Relaxed structures: P-3m1 PtSe2(0001) on F-43m GaN(110)

5 cells of PtSe2(0001) on 4 of GaN(110), with [1-100] along [1-10]; the film is strained by −1.6% and −3.6% in the plane and +4.3% along its normal. The learned potential PET-MAD placed the film on the substrate, for up to three pairs of terminations. DFT then relaxed up to 6 Å on each side of the interface, with the rest of the substrate held and the rest of the film rigid, and the same atoms of each slab alone.

The interface (48 Ga, 48 N, 15 Pt and 30 Se atoms), relaxed in r2SCAN+rVV10:
141
Lattice="-6.359 0 0 -3.1795 -8.993 0 0 0 48" pbc="T T F"
N -6.356 -5.631 7.122
N -3.177 -5.631 7.122
N -6.356 -1.135 7.122
N -3.177 -1.135 7.122
Ga -7.947 -6.527 7.35
Ga -4.767 -6.527 7.35
Ga -4.767 -2.031 7.35
Ga -1.588 -2.031 7.35
Ga -6.357 -8.978 8.68
Ga -3.178 -8.978 8.68
N -7.947 -7.877 8.72
N -4.768 -7.877 8.72
Ga -6.357 -4.481 8.68
Ga -3.178 -4.481 8.68
N -4.768 -3.381 8.72
N -1.588 -3.381 8.72
Ga -7.948 -6.735 10.332
Ga -4.768 -6.735 10.332
N -6.358 -5.611 10.304
N -3.179 -5.611 10.304
Ga -4.768 -2.239 10.332
Ga -1.589 -2.239 10.332
N -6.358 -1.115 10.304
N -3.179 -1.115 10.304
N -7.949 -7.869 11.898
N -4.769 -7.869 11.898
Ga -6.359 -4.497 11.898
Ga -3.18 -4.497 11.898
N -4.769 -3.372 11.898
N -1.59 -3.372 11.898
Ga -3.179 0 11.898
Ga 0 0 11.898
Ga -7.949 -6.745 13.487
Ga -4.769 -6.745 13.487
N -6.359 -5.621 13.487
N -3.179 -5.621 13.487
Ga -4.769 -2.248 13.487
Ga -1.59 -2.248 13.487
N -6.359 -1.124 13.487
N -3.179 -1.124 13.487
N -7.949 -7.869 15.077
N -4.769 -7.869 15.077
Ga -6.359 -4.497 15.077
Ga -3.18 -4.497 15.077
N -4.769 -3.372 15.077
N -1.59 -3.372 15.077
Ga -3.179 0 15.077
Ga 0 0 15.077
Ga -7.949 -6.745 16.667
Ga -4.769 -6.745 16.667
N -6.359 -5.621 16.667
N -3.179 -5.621 16.667
Ga -4.769 -2.248 16.667
Ga -1.59 -2.248 16.667
N -6.359 -1.124 16.667
N -3.179 -1.124 16.667
N -7.949 -7.869 18.256
N -4.769 -7.869 18.256
Ga -6.359 -4.497 18.256
Ga -3.18 -4.497 18.256
N -4.769 -3.372 18.256
N -1.59 -3.372 18.256
Ga -3.179 0 18.256
Ga 0 0 18.256
Ga -7.952 -6.747 19.843
Ga -4.767 -6.747 19.843
N -6.36 -5.628 19.837
N -3.18 -5.622 19.846
Ga -1.591 -2.25 19.844
Ga -4.769 -2.249 19.841
N -6.36 -1.128 19.845
N -3.18 -1.128 19.84
Ga -6.36 -8.987 21.408
Ga -3.181 -8.991 21.422
N -7.95 -7.868 21.428
N -4.769 -7.867 21.428
Ga -6.36 -4.49 21.399
Ga -3.181 -4.495 21.427
N -4.77 -3.371 21.423
N -1.591 -3.37 21.432
Ga -7.948 -6.738 23.043
Ga -4.771 -6.739 23.047
N -6.36 -5.636 23.003
N -3.18 -5.639 23.036
Ga -4.767 -2.241 23.039
N -6.359 -1.137 23.036
N -3.181 -1.143 23.01
Ga -1.593 -2.24 23.051
Ga -6.361 -8.834 24.417
Ga -6.359 -4.301 24.371
Ga -3.178 -8.81 24.451
Ga -3.181 -4.35 24.482
N -7.935 -7.88 24.593
N -4.782 -7.89 24.593
N -4.765 -3.392 24.578
N -1.592 -3.391 24.604
Se -6.306 -6.893 27.123
Se -3.119 -5.138 27.136
Se -3.11 -1.513 27.108
Se -3.118 -8.773 27.185
Se -6.305 -3.323 27.188
Pt -7.369 -8.727 28.49
Pt -4.21 -6.928 28.479
Pt -7.379 -5.127 28.521
Pt -4.198 -3.329 28.486
Pt -1.028 -1.532 28.531
Se -5.28 -8.697 29.847
Se -5.269 -5.129 29.818
Se -5.259 -1.542 29.844
Se -8.455 -6.944 29.862
Se -2.1 -3.325 29.888
Se -3.185 -8.725 32.722
Se -6.364 -6.926 32.722
Se -3.185 -5.127 32.722
Se -6.364 -3.329 32.722
Se -3.185 -1.53 32.722
Pt -7.438 -8.724 34.085
Pt -4.259 -6.925 34.085
Pt -7.438 -5.127 34.085
Pt -4.259 -3.328 34.085
Pt -1.079 -1.53 34.085
Se -5.332 -8.724 35.447
Se -8.512 -6.925 35.447
Se -5.332 -5.127 35.447
Se -2.153 -3.328 35.447
Se -5.332 -1.529 35.447
Se -3.25 -8.727 38.235
Se -6.43 -6.928 38.235
Se -3.25 -5.129 38.235
Se -6.43 -3.331 38.235
Se -3.25 -1.532 38.235
Pt -7.505 -8.727 39.579
Pt -4.326 -6.928 39.579
Pt -7.505 -5.13 39.579
Pt -4.326 -3.331 39.579
Pt -1.146 -1.532 39.579
Se -5.401 -8.727 40.944
Se -8.58 -6.928 40.944
Se -5.401 -5.129 40.944
Se -2.221 -3.331 40.944
Se -5.401 -1.532 40.944

The strained slab of P-3m1 PtSe2(0001) alone (15 Pt and 30 Se atoms), relaxed in r2SCAN+rVV10:
45
Lattice="-6.359 0 0 -3.1795 -8.993 0 0 0 26.88" pbc="T T F"
Se -3.112 -8.727 6.552
Se -6.291 -6.928 6.552
Se -3.111 -5.129 6.552
Se -6.291 -3.331 6.552
Se -3.112 -1.532 6.552
Pt -7.366 -8.727 7.912
Pt -4.186 -6.928 7.912
Pt -7.365 -5.13 7.912
Pt -4.186 -3.331 7.912
Pt -1.007 -1.532 7.912
Se -5.261 -8.727 9.254
Se -8.441 -6.928 9.254
Se -5.261 -5.13 9.254
Se -2.082 -3.331 9.254
Se -5.261 -1.532 9.254
Se -3.19 -8.722 12.078
Se -6.37 -6.923 12.078
Se -3.19 -5.124 12.078
Se -6.37 -3.326 12.078
Se -3.19 -1.527 12.078
Pt -7.444 -8.721 13.441
Pt -4.264 -6.922 13.441
Pt -7.444 -5.124 13.441
Pt -4.264 -3.325 13.441
Pt -1.084 -1.526 13.441
Se -5.338 -8.721 14.803
Se -8.517 -6.922 14.803
Se -5.338 -5.123 14.803
Se -2.158 -3.325 14.803
Se -5.338 -1.526 14.803
Se -3.255 -8.724 17.591
Se -6.435 -6.925 17.591
Se -3.255 -5.126 17.591
Se -6.435 -3.328 17.591
Se -3.255 -1.529 17.591
Pt -7.51 -8.724 18.935
Pt -4.331 -6.925 18.935
Pt -7.51 -5.127 18.935
Pt -4.331 -3.328 18.935
Pt -1.151 -1.529 18.935
Se -5.406 -8.724 20.3
Se -8.585 -6.925 20.3
Se -5.406 -5.126 20.3
Se -2.226 -3.328 20.3
Se -5.406 -1.529 20.3
